Relaxed surfaces of IrTa7Nb7ReO40 (P1)

Miller indices refer to the conventional cell with roughly a = 9.1 Å, b = 9.1 Å, c = 12.2 Å, alpha = 89.5°, beta = 89.5°, gamma = 77.2°. A slab's termination, or an adsorbate's site, needn't be the most stable one. Unless it was free, the lattice is the bulk crystal's, which may come from another functional.

A (001) slab (1 Ir, 7 Nb, 40 O, 1 Re and 7 Ta atoms), relaxed in r2SCAN with the first 24 atoms held:
56
Lattice="9.1414 0 0 2.0317 8.9163 0 0 0 28.4404" pbc="T T F"
Ta 4.757 0.15 11.838
Ta 1.204 4.599 11.835
O 5.533 4.408 12.139
O 11.128 8.878 12.135
O 8.477 4.847 12.577
O 6.621 7.18 12.567
O 2.916 0.409 12.675
O 1.061 2.744 12.666
Ta 6.799 5.42 13.036
Nb 1.232 0.978 13.118
O 5.545 0.725 13.518
O 1.947 5.232 13.524
O 0.928 0.746 14.882
O 6.595 5.266 14.867
Nb 5.825 1.029 15.357
Ta 2.29 5.458 15.356
O 7.468 0.454 15.798
O 5.704 2.801 15.762
O 3.998 4.956 15.774
O 2.073 7.195 15.783
O 4.597 0.068 16.384
O 1.09 4.469 16.378
Ir 0.117 0.1 16.54
Nb 5.866 4.689 16.614
O 8.535 3.136 7.603
O 4.955 7.614 7.593
Nb 8.143 2.828 9.228
Ta 4.573 7.316 9.244
O 8.214 0.944 9.564
O 6.318 3.345 9.567
O 4.696 5.44 9.598
O 2.758 7.796 9.573
O 9.365 3.777 10.344
O 5.769 8.311 10.339
Ta 4.74 3.777 10.565
Ta 10.327 8.239 10.594
O 4.63 1.917 11.104
O 2.891 4.088 11.077
O 10.207 6.356 11.09
O 8.469 8.541 11.087
O 3.945 8.593 17.247
O 9.267 1.941 17.256
O 7.511 4.166 17.476
O 5.743 6.401 17.483
Nb 9.359 3.63 17.795
Nb 5.615 8.327 17.794
O 4.752 3.792 18.038
O 10.379 8.288 18.194
O 9.366 5.672 18.808
O 7.603 7.896 18.827
O 3.654 0.92 18.987
O 1.703 3.383 18.994
Nb 3.57 2.855 19.188
Re 9.235 7.376 19.151
O 4.039 3.222 20.783
O 9.583 7.638 20.787

A (100) slab (2 Ir, 14 Nb, 80 O, 2 Re and 14 Ta atoms), relaxed in r2SCAN with the first 66 atoms held:
112
Lattice="9.1448 0 0 0.1188 12.2474 0 0 0 34.2833" pbc="T T F"
Nb 3.258 8.896 11.713
Ta 7.862 11.134 11.733
O 1.221 5.42 11.842
O 5.783 2.322 11.858
O 2.044 0.798 12.62
O 6.741 6.925 12.674
O 3.078 8.465 13.484
O 7.752 11.565 13.507
Nb 5.62 2.732 13.634
Ta 1.085 5.05 13.644
O 1.339 3.243 13.923
O 5.969 4.536 13.908
O 3.915 2.333 14.167
O 8.564 5.518 14.24
Nb 2.08 1.424 14.272
Ta 6.691 6.285 14.468
O 6.83 1.739 14.617
O 2.357 6.012 14.57
O 0.352 0.847 14.937
O 4.956 6.944 14.9
O 7.558 7.941 15.151
O 3.119 12.186 15.172
Ta 3.234 7.642 15.343
Nb 7.788 0.171 15.381
O 1.358 8.373 15.593
O 6.029 11.568 15.648
O 3.97 9.326 15.971
O 8.63 10.675 15.977
Ta 8.826 8.845 16.154
Nb 4.329 11.167 16.163
O 2.242 2.363 16.436
O 6.861 5.538 16.363
O 3.152 6.89 17.122
O 7.711 0.85 17.151
O 8.64 8.4 17.921
O 4.133 11.62 17.89
Re 2.082 2.744 18.106
Nb 6.658 5.081 18.117
O 6.982 3.275 18.31
O 2.373 4.448 18.339
O 0.482 2.364 18.612
O 4.935 5.458 18.656
Nb 7.474 1.46 18.97
O 3.214 1.794 19.021
Ta 3.178 6.407 18.96
O 7.857 6.044 19.138
O 5.852 0.859 19.331
O 1.382 6.915 19.33
O 4.014 7.97 19.614
Ir 4.067 0.128 19.709
O 8.662 12.213 19.687
Ta 8.813 7.671 19.804
O 2.393 11.62 20.045
O 6.973 8.504 20.07
O 0.451 9.364 20.374
O 4.995 10.722 20.368
Nb 5.289 8.96 20.626
Ta 0.748 11.198 20.646
O 7.814 2.387 20.771
O 3.252 5.484 20.755
O 4.075 0.863 21.533
O 8.772 6.989 21.587
O 5.109 8.529 22.397
O 0.638 11.629 22.42
Nb 7.65 2.796 22.546
Ta 3.116 5.114 22.557
O 4.619 5.379 7.365
O 0.435 2.369 7.543
O 1.027 6.846 8.227
Nb 4.602 5.022 9.028
Re 0.041 2.68 9.156
O 5.059 3.098 9.238
O 7.539 2.148 9.435
O 0.206 4.378 9.483
O 2.895 5.343 9.682
O 5.843 6.214 9.912
Ta 1.169 6.38 9.885
Nb 5.493 1.529 10.185
O 1.128 1.757 10.17
O 3.863 0.83 10.415
O 8.449 6.959 10.411
O 2.031 7.945 10.692
O 6.707 12.198 10.675
Ir 2.057 0.086 10.859
Ta 6.774 7.535 10.95
O 4.949 8.469 11.092
O 0.4 11.517 11.158
O 7.457 9.369 11.29
O 3.016 10.682 11.406
O 3.435 3.36 22.916
O 8.086 4.612 23.023
O 5.94 2.456 23.077
Nb 4.079 1.438 23.22
O 1.428 5.55 23.193
Ta 8.747 6.378 23.339
O 4.409 6.108 23.421
O 8.781 1.758 23.483
O 2.424 0.973 23.841
O 7.008 6.9 24.053
Ta 5.296 7.805 24.14
O 5.042 0.155 24.254
O 0.499 7.712 24.373
Nb 0.667 0.171 24.536
O 8.102 11.606 24.674
O 6.007 9.36 24.87
O 1.61 10.612 24.894
O 3.609 8.119 24.976
Nb 6.378 11.274 25.231
Ta 1.808 8.802 25.317
O 0.724 0.954 26.044
O 6.244 11.592 26.897
O 1.479 8.594 26.988

A (010) slab (2 Ir, 14 Nb, 80 O, 2 Re and 14 Ta atoms), relaxed in r2SCAN with the first 66 atoms held:
112
Lattice="9.1414 0 0 -0.1127 12.2474 0 0 0 34.2941" pbc="T T F"
Nb 3.151 3.346 11.722
Nb 7.744 1.106 11.756
O 1.128 6.832 11.847
O 5.643 9.925 11.879
O 1.957 11.43 12.635
O 6.622 5.312 12.687
O 7.623 0.688 13.524
O 2.98 3.784 13.492
Nb 0.982 7.192 13.65
Nb 5.505 9.508 13.656
O 5.863 7.704 13.919
O 1.229 8.997 13.941
O 8.461 6.718 14.233
O 3.807 9.9 14.213
Nb 1.969 10.814 14.29
Ta 6.581 5.955 14.481
O 2.25 6.228 14.583
O 6.726 10.501 14.627
O 4.848 5.299 14.923
O 0.244 11.405 14.932
O 3.009 0.059 15.188
O 7.452 4.298 15.16
Ta 3.123 4.601 15.353
Nb 7.672 12.068 15.406
O 1.254 3.856 15.595
O 5.917 0.659 15.679
O 8.514 1.563 15.996
O 3.866 2.907 15.972
Ta 4.209 1.073 16.184
Ta 8.718 3.393 16.164
O 6.77 6.705 16.366
O 2.105 9.89 16.461
O 3.037 5.339 17.136
O 7.624 11.374 17.164
O 3.992 0.633 17.918
O 8.54 3.848 17.928
Ta 6.556 7.155 18.127
Re 1.969 9.493 18.129
O 2.274 7.789 18.345
O 6.872 8.962 18.329
O 4.832 6.768 18.656
O 0.375 9.858 18.659
Ta 3.072 5.829 18.973
O 3.107 10.443 19.039
Nb 7.364 10.779 18.991
O 7.748 6.192 19.151
O 5.741 11.39 19.329
O 1.278 5.331 19.352
O 3.906 4.267 19.629
O 8.548 0.017 19.703
Ir 3.955 12.109 19.733
Ta 8.707 4.563 19.82
O 2.278 0.6 20.093
O 6.867 3.724 20.073
O 4.878 1.514 20.392
O 0.354 2.878 20.382
Nb 5.183 3.276 20.638
Nb 0.634 1.036 20.672
O 3.16 6.762 20.763
O 7.675 9.855 20.795
O 8.653 5.242 21.603
O 3.988 11.36 21.551
O 0.513 0.618 22.44
O 5.012 3.714 22.408
Nb 3.014 7.122 22.566
Nb 7.537 9.438 22.572
O 4.563 6.877 7.361
O 0.324 9.89 7.563
O 0.902 5.354 8.238
Ta 4.505 7.224 9.044
Re -0.068 9.558 9.172
O 4.944 9.126 9.268
O 0.101 7.856 9.476
O 7.425 10.081 9.457
O 2.778 6.889 9.657
Ta 1.066 5.859 9.881
O 5.725 6.032 9.933
O 1.017 10.473 10.197
Nb 5.381 10.718 10.202
O 8.336 5.295 10.431
O 3.749 11.416 10.413
O 6.587 0.035 10.681
O 1.923 4.302 10.71
Ir 1.944 12.152 10.877
Ta 6.667 4.706 10.962
O 4.841 3.765 11.095
O 0.282 0.706 11.196
O 7.353 2.872 11.294
O 2.896 1.558 11.42
O 3.313 8.87 22.932
O 7.991 7.626 23.042
O 5.826 9.758 23.118
O 1.33 6.67 23.204
Nb 3.977 10.796 23.239
Ta 8.644 5.853 23.355
O 4.315 6.134 23.432
O 8.666 10.488 23.5
O 2.325 11.273 23.847
Ta 5.19 4.441 24.149
O 6.902 5.34 24.078
O 4.954 12.093 24.252
O 0.393 4.517 24.388
Nb 0.56 12.064 24.57
O 8.004 0.632 24.734
O 1.513 1.619 24.915
O 5.902 2.872 24.873
O 3.507 4.12 24.986
Ta 6.256 0.979 25.234
Ta 1.707 3.431 25.334
O 0.646 11.261 26.063
O 6.065 0.675 26.916
O 1.381 3.643 27.004
